Relaxed structures: P63/mmc AuSn(10-10) on P-6m2 WC(10-10)

2 cells of AuSn(10-10) on 6 of WC(10-10), with [0001] along [0001]; the film is strained by +1.4% and +0.5% in the plane and −1.3% along its normal. The learned potential PET-MAD placed the film on the substrate, for up to three pairs of terminations. DFT then relaxed up to 6 Å on each side of the interface, with the rest of the substrate held and the rest of the film rigid, and the same atoms of each slab alone.

The interface (16 Au, 30 C, 16 Sn and 30 W atoms), relaxed in r2SCAN+rVV10:
92
Lattice="5.6658 0 0 0 8.7147 0 0 0 40.32" pbc="T T F"
W 2.83 0 7.374
W 5.663 0 7.374
W 2.83 2.904 7.374
W 5.663 2.904 7.374
W 2.83 5.809 7.374
W 5.663 5.809 7.374
C 1.413 1.452 8.1
C 4.246 1.452 8.1
C 1.413 4.357 8.1
C 4.246 4.357 8.1
C 1.413 7.262 8.1
C 4.246 7.262 8.1
W 2.831 1.452 9.805
W 5.664 1.452 9.805
W 2.831 4.357 9.805
W 5.664 4.357 9.805
W 2.831 7.262 9.805
W 5.664 7.262 9.805
C 1.411 0 10.661
C 4.244 0 10.661
C 1.411 2.905 10.661
C 4.244 2.905 10.661
C 1.411 5.81 10.661
C 4.244 5.81 10.661
W 0 0 12.335
W 2.833 0 12.335
W 0 2.905 12.335
W 2.833 2.905 12.335
W 0 5.81 12.335
W 2.833 5.81 12.335
C 1.416 1.452 13.174
C 4.249 1.452 13.174
C 1.416 4.357 13.174
C 4.249 4.357 13.174
C 1.416 7.262 13.174
C 4.249 7.262 13.174
W 2.83 4.358 14.848
W 2.83 7.262 14.848
W 2.831 1.452 14.853
W 5.665 1.452 14.854
W 5.665 4.358 14.85
W 5.665 7.262 14.85
C 1.414 2.908 15.694
C 4.249 2.907 15.687
C 1.411 5.81 15.68
C 4.248 5.81 15.67
C 1.414 8.712 15.694
C 4.249 8.713 15.686
W 2.831 5.81 17.34
W 2.829 -0.001 17.36
W 2.829 2.906 17.36
W 5.658 2.907 17.374
W 5.655 5.81 17.366
W 5.658 8.713 17.374
C 4.262 1.452 18.009
C 4.245 4.377 18.031
C 4.245 7.243 18.031
C 1.437 1.452 18.079
C 1.411 4.352 18.109
C 1.412 7.267 18.11
Au 4.062 5.81 19.901
Au 4.6 1.456 20.097
Au 1.735 1.454 20.272
Sn 1.779 4.157 20.264
Sn 1.783 7.467 20.264
Sn 4.464 3.482 21.906
Au 0.279 5.814 21.877
Sn 4.465 8.145 21.906
Sn 1.617 1.46 23.034
Sn 2.223 5.82 23.679
Au 3.234 3.373 24.413
Au 0.4 3.686 24.41
Au 0.401 7.952 24.413
Au 3.235 8.266 24.412
Sn 4.795 1.462 25.671
Sn 4.795 5.819 25.671
Sn 1.962 3.638 26.944
Sn 1.962 7.996 26.944
Au 0.548 1.461 28.159
Au 3.382 1.461 28.159
Au 0.548 5.819 28.159
Au 3.382 5.819 28.159
Sn 4.796 3.641 29.28
Sn 4.796 7.998 29.28
Sn 1.968 1.465 30.692
Sn 1.968 5.823 30.692
Au 0.556 3.646 31.757
Au 3.372 3.643 31.762
Au 0.556 8.003 31.757
Au 3.372 8.001 31.762
Sn 4.798 1.467 32.874
Sn 4.798 5.825 32.874

The strained slab of P63/mmc AuSn(10-10) alone (16 Au and 16 Sn atoms), relaxed in r2SCAN+rVV10:
32
Lattice="5.6658 0 0 0 8.7147 0 0 0 26.88" pbc="T T F"
Sn 1.89 3.649 6.822
Sn 1.89 8.006 6.822
Au 0.467 1.47 7.979
Au 3.313 1.47 7.98
Au 0.467 5.827 7.979
Au 3.313 5.828 7.98
Sn 4.723 3.649 9.033
Sn 4.723 8.006 9.033
Sn 1.889 1.464 10.444
Sn 1.889 5.821 10.444
Au 0.458 3.642 11.589
Au 3.32 3.642 11.588
Au 0.458 7.999 11.589
Au 3.32 7.999 11.588
Sn 4.721 1.463 12.793
Sn 4.721 5.82 12.793
Sn 1.889 3.639 14.066
Sn 1.889 7.997 14.066
Au 0.474 1.462 15.281
Au 3.308 1.462 15.281
Au 0.474 5.82 15.281
Au 3.308 5.819 15.281
Sn 4.723 3.642 16.402
Sn 4.723 7.999 16.402
Sn 1.894 1.466 17.814
Sn 1.894 5.824 17.814
Au 0.482 3.647 18.879
Au 3.298 3.644 18.884
Au 0.482 8.004 18.879
Au 3.298 8.002 18.884
Sn 4.724 1.468 19.997
Sn 4.724 5.826 19.997
